Relaxed structures: amorphous SiO2/HfO2 with an oxide layer of 75% Y and 25% Yb

Each slab has the added oxide between SiO2 below and HfO2 above. Learned potentials melted, quenched and relaxed it. DFT then relaxed only its middle, for up to 12 steps.

A slab (Hf24O108Si24Y6Yb2), relaxed in r2SCAN:
164
Lattice="10.5 0 0 0 10.5 0 0 0 29" pbc="T T F"
O 7.549 8.555 5.151
O 9.002 6.321 5.332
O 10.416 8.448 5.288
O 5.518 10.246 5.495
O 6.22 2.295 5.683
Si 8.935 7.883 5.692
O 3.552 1.296 5.793
O 8.865 1.651 5.876
O 2.024 6.709 5.945
O 2.268 9.375 5.904
O 0.997 1.225 6.021
O 8.237 4.099 6.142
O 0.493 4.634 6.091
Si 5.123 1.172 6.173
Si 1.264 8.144 6.192
Si 6.49 9.203 6.23
Si 2.34 0.419 6.427
Si 7.66 2.62 6.395
Si 9.44 5.14 6.361
Si 10.136 1.412 6.846
Si 1.809 5.321 6.811
O 3.163 4.462 7.114
O 5.609 8.139 7.085
O 8.773 8.165 7.301
O 7.305 10.165 7.278
O 9.89 0.076 7.724
O 0.75 8.021 7.741
O 5.156 1.197 7.811
O 9.471 5.821 7.838
O 10.246 2.674 7.875
O 2.434 0.303 8.037
O 7.465 2.416 7.999
Si 8.641 9.618 8.003
O 1.423 5.681 8.364
O 5.323 3.706 8.511
Si 4.047 4.688 8.505
O 4.529 6.225 8.517
Si 0.167 6.698 8.537
Si 5.025 7.752 8.561
Si 6.013 2.256 8.708
O 3.753 8.69 8.978
Si 2.803 9.947 9.342
Si 9.89 2.965 9.483
O 6.288 7.762 9.583
O 8.352 9.467 9.589
O 8.574 3.878 9.826
O 3.328 4.398 9.907
O 0.702 3.711 10.07
O 10.494 7.089 10.071
O 3.79 0.504 10.177
O 6.089 1.752 10.234
O 9.719 1.63 10.438
O 1.615 9.696 10.373
Si 7.197 8.783 10.461
Si 2.017 4.065 10.892
Si 5.181 0.68 11.019
O 6.015 9.79 10.966
Si 7.883 4.189 11.291
O 6.288 4.05 11.492
O 2.676 2.846 11.719
O 8.174 5.731 11.652
O 2.064 5.434 11.768
O 7.695 8.195 11.871
Y 2.294 0.611 12.008
Si 9.336 1.742 12.041
Y 1.01 7.647 11.958
Y 4.447 4.917 12.083
O 8.74 3.231 12.303
O 4.658 0.645 12.539
O 5.679 6.737 12.496
O 2.931 8.691 12.508
Si 7.346 6.748 12.586
O 8.363 0.641 12.67
Yb 4.915 8.839 12.824
O 0.248 1.494 12.904
O 10.332 8.787 13.67
O 1.213 3.677 13.908
O 3.453 5.361 14.015
O 0.766 6.339 13.973
O 2.26 0.865 14.136
O 7.831 6.641 14.087
Si 1.81 5.148 14.225
Yb 9.404 10.478 14.347
Si 1.212 2.122 14.448
O 4.867 8.932 14.905
Y 9.527 7.328 15.132
O 0.021 1.656 15.488
O 8.226 9.161 15.547
Y 3.73 0.212 15.707
O 2.273 2.494 15.816
Y 3.842 7.129 15.786
O 2.021 5.23 15.916
O 2.496 8.87 16.233
O 4.96 2.311 16.453
Hf 3.656 3.771 16.546
O 5.014 5.215 16.484
Hf 7.01 9.056 17.099
O 7.989 7.058 17.175
O 7.825 0.5 17.36
Hf 0.966 2.027 17.43
O 0.192 7.293 17.391
O 5.443 7.588 17.387
O 5.328 10.424 17.385
O 0.061 0.112 17.533
O 10.333 3.834 17.489
O 7.305 3.765 17.619
O 2.579 0.662 17.813
Hf 6.482 1.904 17.814
Hf 1.257 5.381 17.843
Hf 6.583 5.678 17.759
Hf 1.407 9.102 17.867
O 2.842 6.612 17.98
O 2.432 3.693 18.102
O 8.101 8.981 18.836
Hf 9.154 0.278 19.016
Hf 9.257 7.272 18.964
Hf 4.154 0.131 19.072
Hf 9.006 3.744 19.06
Hf 4.278 7.409 19.112
O 8.129 5.574 19.219
O 2.872 8.984 19.194
O 8.026 1.996 19.318
O 5.29 1.802 19.397
O 0.08 1.995 19.353
O 5.436 5.758 19.395
O 0.161 5.591 19.496
O 0.054 8.954 19.506
O 5.385 9.066 19.579
O 4.161 0.273 21.144
O 9.412 0.271 21.135
O 4.156 3.776 21.146
O 9.408 3.779 21.136
O 4.157 7.273 21.145
O 9.409 7.272 21.135
O 1.438 0.268 21.334
O 6.686 0.27 21.336
O 1.436 3.768 21.337
O 6.683 3.772 21.341
O 1.436 7.267 21.34
O 6.685 7.27 21.341
Hf 0.326 2.017 21.619
Hf 5.573 2.02 21.629
Hf 0.322 5.518 21.622
Hf 5.571 5.522 21.631
Hf 0.325 9.017 21.62
Hf 5.574 9.021 21.629
Hf 2.908 0.267 22.727
Hf 8.162 0.269 22.721
Hf 2.906 3.767 22.73
Hf 8.161 3.771 22.723
Hf 2.908 7.267 22.73
Hf 8.162 7.269 22.724
O 4.204 2.021 23.101
O 9.456 2.023 23.089
O 4.201 5.522 23.104
O 9.454 5.523 23.097
O 4.203 9.02 23.1
O 9.456 9.019 23.092
O 1.761 2.016 23.151
O 7.016 2.02 23.151
O 1.76 5.515 23.152
O 7.014 5.521 23.154
O 1.761 9.019 23.151
O 7.015 9.022 23.152

A slab (Hf24O108Si24Y6Yb2), relaxed in r2SCAN:
164
Lattice="10.5 0 0 0 10.5 0 0 0 29" pbc="T T F"
O 5.884 4.93 5.169
O 6.747 2.186 5.255
O 7.482 9.965 5.321
O 4.007 6.961 5.454
O 6.456 7.503 5.467
O 4.28 2.982 5.618
O 2.395 1.121 5.737
O 2.08 8.963 5.662
Si 5.82 3.424 5.825
O 1.711 3.65 5.821
O 1.597 6.34 5.791
Si 5.43 6.338 5.897
Si 7.099 0.85 6.122
Si 2.645 7.499 6.143
Si 7.484 8.54 6.133
O 9.919 5.189 6.241
O 8.898 7.745 6.18
Si 2.865 2.581 6.258
Si 1.023 4.974 6.432
Si 1.762 10.338 6.492
O 0.201 0.15 6.821
O 5.765 0.5 7.021
O 8.332 1.097 7.142
Si 9.241 6.435 7.07
O 6.34 3.605 7.366
O 5.428 6.012 7.512
O 2.886 7.628 7.748
O 7.07 8.876 7.681
O 7.943 5.783 7.761
O 3.097 2.569 7.857
O 2.472 10.2 7.936
Si 9.657 0.679 7.952
O 1.308 4.886 8.034
Si 6.574 5.019 8.149
O 10.321 6.966 8.191
Si 6.027 9.979 8.272
O 10.076 2.051 8.746
Si 3.154 8.936 8.67
O 4.735 9.194 8.8
Si 0.457 5.737 9.123
O 9.213 10.201 9.133
Si 2.891 2.534 9.463
O 9.906 4.609 9.659
O 6.43 4.776 9.696
O 6.657 10.472 9.681
O 1.475 3.02 10.024
Si 10.347 3.064 10.044
Si 8.126 0.464 10.117
O 3.16 1.04 10.146
O 2.555 8.661 10.137
O 3.86 3.569 10.284
O 7.988 2.018 10.367
O 1.314 6.327 10.355
Si 1.622 7.738 11.1
O 0.173 8.506 11.198
Si 6.391 4.91 11.273
O 8.765 10.344 11.52
O 1.058 0.451 11.678
Si 2.697 0.712 11.689
O 10.087 2.925 11.666
O 5.518 6.225 11.661
Si 4.011 3.491 11.911
Si 10.331 9.909 11.89
O 5.676 3.55 11.98
O 7.829 4.876 11.956
O 3.107 2.168 12.404
Yb 8.024 2.773 12.381
O 2.236 7.635 12.57
O 7.659 7.584 12.574
O 3.4 10.179 12.674
Si 6.146 7.072 12.894
O 3.398 4.508 12.985
O 5.311 8.393 13.356
Y 7.49 9.569 13.444
Y 1.235 3.506 13.463
O 9.963 9.716 13.455
Y 8.814 5.936 13.836
O 7.638 1.153 13.854
Hf 3.223 8.629 14.017
O 0.324 5.257 14.079
O 6.311 6.156 14.237
O 8.356 3.603 14.348
O 0.297 1.964 14.534
O 3.686 6.946 15.03
O 9.973 7.649 14.983
Si 10.398 9.172 14.954
Yb 4.097 4.799 15.097
O 1.515 9.385 15.129
Hf 9.047 1.777 15.211
O 5.543 3.186 15.265
O 7.098 8.879 15.403
O 4.213 9.385 15.747
Y 5.012 1.105 15.83
O 2.304 3.907 15.767
Hf 5.556 7.562 15.865
O 9.415 10.165 15.851
O 8.639 5.626 16.031
Hf 7.14 4.315 16.099
Y 0.442 5.877 16.202
O 5.539 5.668 16.52
O 8.409 2.729 16.779
O 3.344 1.297 17.032
O 6.573 0.663 17.197
Hf 7.817 9.533 17.28
Y 2.17 9.838 17.291
O 1.17 7.674 17.534
O 0.914 1.074 17.642
Hf 2.106 2.893 17.611
O 6.406 8.004 17.645
O 0.493 4.235 17.679
O 6.639 3.835 17.98
O 9 8.278 18.306
O 8.798 0.409 18.447
Hf 7.515 2.025 18.519
O 3.589 3.841 18.486
Hf 0.192 7.623 19.28
Hf 10.455 0.968 19.407
Hf 5.274 4.183 19.416
O 9.089 6.09 19.423
Hf 7.377 7.484 19.386
O 9.111 2.667 19.534
Hf 10.2 4.416 19.506
O 0.942 9.555 19.64
O 1.181 2.6 19.754
O 6.182 2.464 19.929
O 1.111 5.917 19.895
O 6.238 5.899 19.863
O 6.957 9.294 19.861
O 5.144 0.71 21.516
O 10.393 0.712 21.514
O 5.14 4.199 21.518
O 10.389 4.2 21.524
O 5.142 7.7 21.512
O 10.391 7.699 21.514
O 2.418 0.703 21.705
O 7.668 0.706 21.712
O 2.414 4.199 21.718
O 7.665 4.203 21.721
O 2.414 7.696 21.703
O 7.665 7.704 21.709
Hf 1.298 2.45 22.004
Hf 6.55 2.454 22.006
Hf 1.297 5.947 22.003
Hf 6.55 5.952 22.001
Hf 1.302 9.45 21.991
Hf 6.552 9.454 22
Hf 3.884 0.7 23.096
Hf 9.137 0.704 23.099
Hf 3.885 4.198 23.101
Hf 9.133 4.202 23.108
Hf 3.882 7.697 23.091
Hf 9.134 7.703 23.096
O 2.734 2.446 23.53
O 10.426 2.449 23.478
O 5.173 2.452 23.475
O 7.986 2.452 23.535
O 2.735 5.953 23.527
O 5.173 5.951 23.468
O 7.984 5.958 23.529
O 10.424 5.955 23.475
O 2.735 9.448 23.517
O 5.173 9.451 23.463
O 7.986 9.453 23.527
O 10.425 9.454 23.459

A slab (Hf24O108Si24Y6Yb2), relaxed in r2SCAN:
164
Lattice="10.5 0 0 0 10.5 0 0 0 29" pbc="T T F"
O 0.84 8.941 5.102
O 9.098 7.178 5.344
O 5.346 7.885 5.421
O 3.725 9.862 5.365
O 8.989 4.465 5.606
O 6.382 10.398 5.556
O 1.665 0.791 5.669
O 8.192 1.866 5.761
O 2.261 3.598 5.833
O 4.191 5.452 5.797
O 6.791 5.821 5.822
Si 2.143 9.735 5.806
Si 9.937 8.491 5.881
Si 5.168 9.394 5.989
O 8.937 9.77 5.97
Si 8.383 5.905 6.091
Si 5.375 6.476 6.219
Si 7.77 0.373 6.269
Si 1.586 2.216 6.431
Si 9.028 3.075 6.458
O 0.037 2.566 6.637
Si 2.922 4.879 6.625
O 1.899 6.135 6.864
O 2.336 8.826 7.167
O 10.449 7.977 7.335
Si 1.474 7.513 7.644
O 5.347 9.317 7.617
O 8.534 5.994 7.716
O 2.355 1.893 7.817
O 5.153 6.781 7.817
O 7.542 0.557 7.865
O 8.458 3.424 7.956
O 3.437 4.273 8.056
Si 5.214 8.133 8.732
Si 8.52 4.809 8.826
Si 2.932 2.97 8.871
O 6.832 8.507 9.228
Si 7.485 10.084 9.244
O 1.558 7.333 9.262
O 9.897 4.809 9.655
O 3.61 1.822 9.847
O 7.234 4.919 9.803
O 4.111 8.282 9.82
O 9.02 10.257 9.816
O 2.068 3.738 10.056
O 1.016 0.802 10.32
O 6.498 0.169 10.416
Si 1.226 7.633 10.836
Si 2.533 1.108 10.885
Si 10.233 10.424 10.9
O 0.373 8.957 11.076
Si 10.118 5.054 11.222
Si 3.791 8.77 11.336
Si 7.104 4.589 11.386
O 3.222 10.257 11.39
O 0.299 6.473 11.457
O 6.752 3.037 11.619
Si 2.088 3.686 11.715
O 2.606 7.742 11.721
O 8.649 4.936 11.942
Si 6.48 9.926 11.874
O 0.479 3.968 12.034
O 2.37 2.127 12.139
O 5.226 8.807 12.101
O 6.169 5.591 12.232
O 7.759 9.05 12.22
O 9.769 0.549 12.327
O 3.049 4.654 12.493
O 6.248 0.628 12.92
Si 6.618 2.197 13.041
Yb 7.263 7.259 13.143
O 8.173 2.264 13.596
Si 9.462 1.187 13.807
O 5.527 2.879 13.94
Y 4.723 4.795 13.93
O 0.096 2.232 14.251
Y 9.489 4.195 14.286
O 8.526 6.143 14.314
O 8.997 0.218 15.005
O 6.571 7.827 14.996
O 2.359 8.092 15.138
O 0.814 4.69 15.155
Y 1.897 2.827 15.603
O 3.367 4.576 15.626
O 6.029 5.114 15.647
O 4.091 0.424 15.961
O 1.262 0.756 15.985
Yb 1.965 6.217 15.969
Y 7.458 9.523 15.962
Hf 7.658 6.164 16.128
Hf 2.461 9.753 16.108
O 8.74 4.355 16.33
O 8.826 7.966 16.416
Y 4.702 4.465 17.436
Y 10.19 0.88 17.533
O 3.289 2.549 17.515
O 0.762 2.948 17.638
O 3.405 6.427 17.645
O 0.884 9.322 17.687
Hf 4.552 0.987 17.827
O 5.901 2.515 17.756
O 0.735 6.29 17.784
O 6.147 6.499 17.816
O 5.962 9.53 17.764
O 3.42 9.489 17.89
O 8.741 6.115 18.033
O 8.644 9.936 18.105
Hf 9.695 4.241 18.158
Hf 9.812 7.918 18.179
O 8.743 2.376 18.328
Hf 4.622 7.881 18.313
Hf 2.078 2.716 19.255
O 3.12 4.435 19.309
O 3.244 0.933 19.446
Hf 7.078 2.782 19.368
Hf 2.038 6.132 19.372
Hf 2.001 9.647 19.434
Hf 7.183 9.568 19.41
Hf 7.295 6.128 19.466
O 8.387 7.924 19.649
O 0.69 0.855 19.671
O 8.363 4.394 19.687
O 5.896 4.474 19.75
O 3.194 7.855 19.745
O 6.201 0.884 19.791
O 0.621 4.434 19.814
O 0.637 7.96 19.873
O 5.878 7.954 19.898
O 1.814 2.669 21.498
O 7.063 2.68 21.489
O 1.816 6.175 21.496
O 7.066 6.166 21.489
O 1.812 9.671 21.497
O 7.061 9.668 21.488
O 4.537 2.673 21.684
O 9.789 2.673 21.684
O 4.539 6.172 21.682
O 9.792 6.174 21.689
O 4.535 9.673 21.685
O 9.786 9.673 21.683
Hf 0.406 0.922 21.98
Hf 5.652 0.923 21.972
Hf 0.408 4.422 21.98
Hf 5.66 4.422 21.975
Hf 0.408 7.924 21.982
Hf 5.655 7.923 21.971
Hf 3.074 2.671 23.08
Hf 8.321 2.672 23.073
Hf 3.076 6.171 23.078
Hf 8.321 6.17 23.075
Hf 3.071 9.671 23.08
Hf 8.319 9.671 23.072
O 7.029 0.924 23.437
O 1.785 4.424 23.45
O 7.03 7.92 23.441
O 1.78 0.921 23.451
O 4.222 0.922 23.504
O 9.469 0.922 23.501
O 4.227 4.421 23.502
O 7.032 4.424 23.45
O 9.474 4.42 23.503
O 1.782 7.924 23.453
O 4.225 7.921 23.501
O 9.471 7.923 23.505

A slab (Hf24O108Si24Y6Yb2), relaxed in r2SCAN:
164
Lattice="10.5 0 0 0 10.5 0 0 0 29" pbc="T T F"
O 9.739 0.756 5.024
O 1.187 9.284 5.154
O 8.251 6.157 5.436
O 9.006 8.667 5.352
O 8.738 3.546 5.451
Si 10.173 9.781 5.61
O 2.245 6.961 5.811
O 3.973 8.956 5.753
O 6.047 0.08 5.869
Si 9.345 2.083 5.935
O 5.645 2.652 5.961
O 3.972 4.904 5.96
O 6.487 8.022 6.022
Si 2.411 8.58 6.026
Si 8.047 7.609 6.149
Si 8.325 4.835 6.373
Si 5.438 9.182 6.429
O 3.032 2.526 6.479
O 0.265 2.458 6.601
Si 4.377 3.445 6.592
Si 6.451 1.424 6.673
Si 2.793 5.747 6.739
O 8.058 1.578 6.795
Si 1.647 2.975 7.233
O 1.712 4.614 7.211
O 6.914 4.845 7.22
O 10.213 9.863 7.231
O 9.506 5.06 7.485
O 2.159 9.079 7.562
O 8.411 7.379 7.758
O 3.34 6.514 8.052
O 5.422 9.258 8.072
O 5.941 1.275 8.206
O 4.755 3.789 8.153
O 0.404 7.352 8.155
Si 0.667 8.96 8.175
Si 9.608 6.411 8.384
Si 6.05 4.673 8.601
O 1.731 2.239 8.662
Si 5.921 10.424 9.113
O 5.431 6 9.375
Si 3.873 6.526 9.55
O 0.424 9.483 9.637
O 7.01 3.891 9.656
O 7.409 10.113 9.75
O 0.348 3.819 9.994
O 9.557 6.098 9.965
O 3.461 8.015 10.126
Si 1.415 2.609 10.203
O 4.993 0.179 10.442
O 3.044 5.564 10.568
O 0.568 1.375 10.852
Si 10.123 4.905 10.919
Si 0.414 10.3 10.995
O 7.886 1.818 11.104
Si 7.522 3.404 11.113
Si 7.922 0.197 11.19
O 2.604 2.922 11.196
O 8.833 4.226 11.606
Si 2.934 8.561 11.572
O 9.4 10.14 11.632
O 1.758 9.694 11.722
O 0.75 5.365 12.003
Si 2.349 5.717 12.038
Si 5.163 10.351 12.056
O 6.334 3.703 12.206
O 4.308 8.994 12.299
O 6.792 10.236 12.306
O 2.36 7.322 12.438
Y 3.913 3.01 12.885
O 4.493 0.871 13.09
O 3.273 5.151 13.222
Si 6.795 4.244 13.788
O 6.933 5.819 13.824
O 8.099 3.359 14.244
O 2.476 2.827 14.553
O 5.538 3.464 14.603
Y 3.352 7.115 14.82
O 4.931 8.653 15.001
O 2.078 8.793 15.02
Y 6.804 7.497 15.196
Yb 3.651 10.354 15.218
O 8.776 8.285 15.255
Yb 7.153 1.858 15.422
Y 0.448 2.387 15.4
Y 0.059 9.161 15.82
O 9.116 1.021 15.867
Y 3.747 4.057 15.935
O 1.613 0.722 15.98
O 5.324 0.961 15.973
O 2.154 5.676 16.02
O 5.069 5.99 16.017
O 7.154 2.295 17.503
O 3.536 2.324 17.604
O 0.222 2.351 17.584
O 7.081 7.507 17.576
O 0.103 7.567 17.571
O 3.55 7.461 17.7
O 3.596 10.246 17.695
O 7.194 5.035 17.765
O 10.485 5.044 17.778
O 0.069 10.24 17.85
O 7.147 10.313 17.809
Hf 1.828 6.246 17.937
Hf 1.885 1.012 18.023
Hf 5.357 0.998 17.977
Hf 8.876 1.025 18.016
O 3.646 4.938 17.968
Hf 5.332 6.281 18.012
Hf 8.842 6.29 18.094
Hf 0.126 3.671 19.249
Hf 7.114 3.663 19.214
Hf 3.58 8.837 19.226
Hf 7.079 8.895 19.228
Hf 3.595 3.543 19.346
Hf 0.114 8.837 19.302
O 5.39 2.5 19.367
O 8.876 2.527 19.379
O 5.358 7.776 19.435
O 1.836 2.47 19.502
O 1.816 7.74 19.463
O 8.835 7.746 19.462
O 1.796 5.003 19.676
O 5.431 5.005 19.716
O 8.842 5.048 19.73
O 1.873 10.251 19.68
O 5.338 10.258 19.669
O 8.851 10.272 19.711
O 0.084 3.854 21.362
O 3.609 3.854 21.364
O 7.097 3.852 21.367
O 0.099 9.104 21.36
O 3.619 9.106 21.357
O 7.109 9.103 21.362
O 0.1 1.132 21.553
O 3.604 1.133 21.551
O 7.103 1.133 21.56
O 0.101 6.379 21.56
O 3.607 6.381 21.561
O 7.103 6.382 21.566
Hf 1.853 0.023 21.837
Hf 5.355 0.019 21.841
Hf 8.851 0.018 21.843
Hf 1.852 5.273 21.845
Hf 5.355 5.268 21.853
Hf 8.849 5.267 21.851
Hf 0.096 2.605 22.945
Hf 3.601 2.604 22.946
Hf 0.105 7.857 22.946
Hf 3.61 7.859 22.945
Hf 7.099 2.605 22.953
Hf 7.107 7.859 22.952
O 1.843 3.903 23.312
O 5.349 3.901 23.33
O 8.842 3.902 23.328
O 1.86 9.157 23.309
O 5.36 9.155 23.32
O 8.856 9.154 23.323
O 1.85 1.464 23.363
O 5.346 1.458 23.368
O 8.852 1.459 23.37
O 1.856 6.717 23.369
O 5.354 6.713 23.377
O 8.858 6.711 23.375

A slab (Hf24O108Si24Y6Yb2), relaxed in r2SCAN:
164
Lattice="10.5 0 0 0 10.5 0 0 0 29" pbc="T T F"
O 0.157 7.94 5.227
O 8.508 2.124 5.26
O 2.84 7.321 5.31
O 8 7.351 5.27
O 0.565 1.267 5.414
O 2.162 9.77 5.424
O 5.884 2.443 5.499
O 5.411 6.386 5.475
O 3.276 1.653 5.63
O 7.429 4.682 5.628
O 9.048 9.944 5.625
Si 1.643 8.293 5.807
Si 9.534 1 5.893
Si 7.337 3.072 5.933
Si 6.974 6.236 5.946
Si 9.2 8.319 5.876
Si 1.981 0.748 6.039
Si 3.934 6.487 6.169
Si 4.66 1.943 6.449
O 3.195 5.057 6.394
O 4.979 0.571 7.265
O 1.437 8.235 7.404
O 9.583 1.3 7.496
O 7.467 2.858 7.541
O 4.41 3.12 7.538
O 7.012 6.582 7.547
O 9.196 7.953 7.479
O 4.149 7.168 7.611
O 1.915 0.639 7.685
Si 3.121 4.091 7.682
O 1.792 3.168 7.814
O 7.395 0.229 8.111
Si 8.22 1.629 8.299
Si 5.835 0.018 8.518
Si 8.152 7.243 8.508
Si 1.863 1.843 8.776
O 5.293 9.076 8.942
O 3.248 4.897 9.073
Si 4.507 7.67 9.058
Si 1.613 8.459 9.08
O 8.918 6.138 9.441
O 7.524 8.24 9.612
O 5.638 1.087 9.749
O 3.146 1.801 9.724
O 3.066 7.962 9.69
O 0.629 2.088 9.754
O 5.246 6.402 9.803
O 0.587 7.423 9.785
O 8.596 1.742 9.874
O 1.458 9.861 9.868
Si 4.368 5.094 10.219
Si 4.563 2.019 10.5
O 5.008 3.608 10.501
Si 9.895 6.766 10.602
Si 9.946 1.812 10.781
Si 7.55 8.336 11.254
O 3.654 5.588 11.591
O 10.44 5.646 11.611
O 9.061 7.778 11.566
O 7.444 9.936 11.591
O 9.578 3.171 11.698
Y 2.181 0.072 11.793
O 4.133 1.407 11.93
O 10.498 0.868 11.969
O 1.689 3.739 11.97
O 6.418 7.605 12.116
Si 0.171 4.242 12.293
Si 2.817 4.723 12.651
Si 7.187 0.155 13.009
O 6.939 1.77 13.038
O 3.088 8.808 13.096
O 3.829 3.899 13.595
O 2.056 5.618 13.742
Yb 8.917 2.236 13.765
Y 5.044 7.68 13.765
O 5.889 10.026 13.796
O 8.574 0.059 13.902
O 10.298 4.081 13.875
O 2.744 0.585 14.137
Y 4.526 1.88 14.113
Si 2.719 9.495 14.563
O 1.267 9.109 15.145
O 8.204 3.374 15.382
Hf 2.921 4.817 15.4
O 4.218 6.22 15.511
O 6.6 7.9 15.454
O 4.002 9.047 15.527
Y 9.864 9.988 15.605
Hf 9.746 4.638 15.764
Hf 6.085 9.826 15.86
O 3.604 3.037 15.951
O 5.33 1.194 16.126
O 10.35 1.569 16.056
O 9.29 6.457 16.186
O 1.173 5.307 16.43
O 7.805 0.017 16.514
Y 7.572 2.143 17.316
Y 4.282 7.308 17.401
Yb 7.661 7.532 17.414
O 9.658 8.747 17.519
O 5.774 3.517 17.602
O 9.576 3.72 17.595
Hf 4.291 2.096 17.666
Hf 0.374 6.991 17.691
O 5.805 8.93 17.668
O 2.152 8.011 17.823
Hf 0.357 2.002 17.945
O 2.252 2.755 18.033
O 6.196 6.32 18.305
O 3.724 5.439 18.476
O 0.896 0.228 18.627
O 3.725 0.281 18.58
O 6.081 1.23 18.713
O 9.092 1.212 18.723
O 9.06 6.468 18.713
O 0.859 5.676 19.12
Hf 5.703 4.643 19.177
Hf 2.326 9.442 19.229
Hf 2.343 4.308 19.31
Hf 9.456 9.831 19.261
Hf 5.646 9.967 19.334
Hf 9.424 4.688 19.384
O 7.599 9.004 19.624
O 7.587 3.804 19.677
O 0.469 3.245 19.808
O 4.139 3.282 19.798
O 0.505 8.535 19.838
O 4.114 8.544 19.813
O 2.333 4.571 21.423
O 5.83 4.578 21.421
O 9.331 4.572 21.419
O 2.333 9.819 21.422
O 5.831 9.827 21.419
O 9.328 9.823 21.42
O 2.33 2.042 21.615
O 5.83 2.05 21.613
O 9.332 2.045 21.615
O 2.33 7.292 21.616
O 5.83 7.3 21.62
O 9.331 7.295 21.61
Hf 0.582 3.159 21.905
Hf 4.08 3.162 21.904
Hf 7.581 3.163 21.902
Hf 0.581 8.408 21.902
Hf 4.079 8.411 21.907
Hf 7.581 8.413 21.903
Hf 2.33 0.573 23.007
Hf 5.83 0.577 23.003
Hf 9.329 0.574 23.005
Hf 2.33 5.822 23.008
Hf 5.83 5.826 23.008
Hf 9.33 5.825 23.002
O 0.58 1.72 23.434
O 4.08 1.722 23.431
O 7.579 1.724 23.428
O 0.58 4.529 23.376
O 4.081 4.53 23.379
O 7.581 4.531 23.376
O 0.578 6.971 23.431
O 4.078 6.972 23.435
O 7.583 6.973 23.43
O 0.579 9.779 23.373
O 4.082 9.78 23.38
O 7.581 9.781 23.378

A slab (Hf24O108Si24Y6Yb2), relaxed in r2SCAN:
164
Lattice="10.5 0 0 0 10.5 0 0 0 29" pbc="T T F"
O 2.934 7.616 5.088
O 2.021 5.082 5.242
O 2.283 10.496 5.456
O 10.009 3.853 5.607
O 4.697 5.555 5.646
Si 3.159 6.142 5.772
O 1.854 2.555 5.861
O 7.084 4.106 5.862
Si 1.091 3.98 6.04
Si 2.674 8.983 5.97
O 6.705 0.15 6.22
Si 2.622 1.268 6.44
O 4.266 1.364 6.428
O 9.384 10.019 6.417
Si 8.585 3.684 6.453
Si 6.032 5.204 6.536
O 4.204 9.258 6.547
Si 5.177 0.056 6.827
O 8.49 2.088 6.797
O 6.965 6.523 6.79
O 1.292 8.655 6.801
Si 8.154 0.487 6.948
O 9.471 7.399 7.02
Si 10.236 8.835 7.213
O 2.877 6.383 7.359
O 1.141 4.42 7.606
O 8.774 4.814 7.634
Si 8.352 6.4 7.652
O 2.164 1.002 8
O 5.543 4.683 8.01
Si 2.068 5.465 8.422
O 5.476 10.496 8.39
O 8.065 0.122 8.526
O 4.152 2.621 8.849
O 10.206 9.215 8.793
O 7.958 6.715 9.165
Si 2.991 1.587 9.308
Si 4.655 4.123 9.267
O 3.2 4.893 9.397
O 1.061 6.285 9.417
Si 9.025 9.986 9.635
Si 5.291 10.457 10.005
O 3.751 0.446 10.185
O 1.892 2.297 10.245
O 9.944 4.419 10.424
O 8.191 8.929 10.507
O 6.399 0.998 10.597
Si 8.155 7.338 10.614
O 5.297 4.263 10.713
Si 0.223 5.834 10.705
O 9.13 0.665 10.762
O 5.459 9.059 10.822
O 9.607 6.903 11.156
Si 7.731 1.213 11.467
O 8.081 2.803 11.626
O 6.963 7.004 11.647
Si 9.517 3.518 11.696
Si 1.791 2.237 11.865
Si 5.649 7.962 12.03
O 1.088 5.613 12.088
O 0.245 2.643 12.211
O 4.3 7.09 12.205
O 1.855 0.688 12.304
Y 4.263 4.784 12.546
O 2.897 3.118 12.605
O 7.373 0.656 12.944
O 9.295 4.568 12.965
Si 0.194 5.38 13.458
O 5.976 8.447 13.559
Si 2.343 0.141 13.73
O 3.943 0.187 13.947
O 1.905 9.084 13.873
O 5.616 3.682 14.133
O 10.069 6.703 14.128
Yb 3.75 7.995 14.263
Si 8.034 0.517 14.442
O 8.981 9.711 14.445
Yb 7.8 3.903 14.572
O 0.952 4.505 14.575
O 3.999 5.903 14.593
O 8.79 1.942 14.679
Y 7.977 7.704 14.667
O 1.558 0.907 14.96
O 6.955 5.845 15.017
Y 4.814 1.805 15.074
O 6.787 0.422 15.556
Y 0.46 9.333 15.61
Y 0.192 2.436 15.847
Hf 5.273 5.081 15.802
O 9.275 4.271 16.083
O 1.902 7.627 16.098
Y 0.35 5.977 16.196
O 3.889 3.541 16.272
O 4.403 8.284 16.297
O 9.612 7.74 16.428
O 6.738 3.63 16.602
O 9.96 0.522 16.697
O 7.245 8.304 16.726
O 4.333 0.535 16.833
Hf 5.79 9.553 17.043
Hf 3.052 7.653 17.729
O 1.746 2.499 17.771
O 1.857 5.696 17.829
O 4.503 5.783 17.771
Hf 8.144 4.236 17.885
Hf 8.568 0.732 18.086
O 9.439 2.612 18.052
Hf 3.283 4.129 18.064
O 2.022 9.497 18.115
O 9.633 5.72 18.157
O 7.136 5.998 18.2
Hf 8.579 7.556 18.171
Hf 3.12 0.901 18.304
O 6.712 0.065 18.547
O 9.227 9.446 18.513
O 4.994 8.407 18.76
O 4.335 2.651 18.921
O 0.036 7.646 19.4
Hf 0.469 2.57 19.502
Hf 5.719 6.531 19.51
Hf 0.703 5.801 19.551
Hf 0.42 9.572 19.609
O 7.304 3.523 19.72
O 1.64 0.849 19.824
O 2.061 4.102 19.751
O 2.779 7.212 19.786
O 4.154 0.287 19.863
O 9.592 0.885 19.918
O 7.279 8.057 19.867
O 9.968 4.194 20.14
Hf 5.703 9.545 20.542
Hf 5.609 2.816 20.565
O 4.734 4.823 20.582
O 6.55 1.068 21.042
O 7.127 5.909 21.076
O 5.123 7.452 21.3
O 1.596 9.261 21.299
O 1.231 2.616 21.424
O 1.45 5.876 21.439
O 9.607 9.236 21.423
Hf 2.807 0.624 21.561
Hf 8.413 0.482 21.713
O 3.856 2.443 21.714
Hf 2.75 4.237 21.738
Hf 8.446 4.304 21.679
O 9.493 6.095 21.677
Hf 3.038 7.661 21.748
O 9.102 2.4 21.918
O 4.034 9.585 21.986
Hf 8.109 7.604 22.084
O 7.106 9.398 22.082
O 6.537 3.817 22.458
Hf 5.664 5.681 22.537
O 3.668 5.828 22.799
Hf 0.414 9.334 23.012
Hf 0.238 2.449 23.118
Hf 0.353 5.987 23.138
O 1.627 0.666 23.224
O 9.622 0.484 23.406
O 1.619 4.092 23.447
O 1.707 7.712 23.378
O 9.643 4.275 23.459
O 6.939 6.808 23.489
O 9.68 7.744 23.562
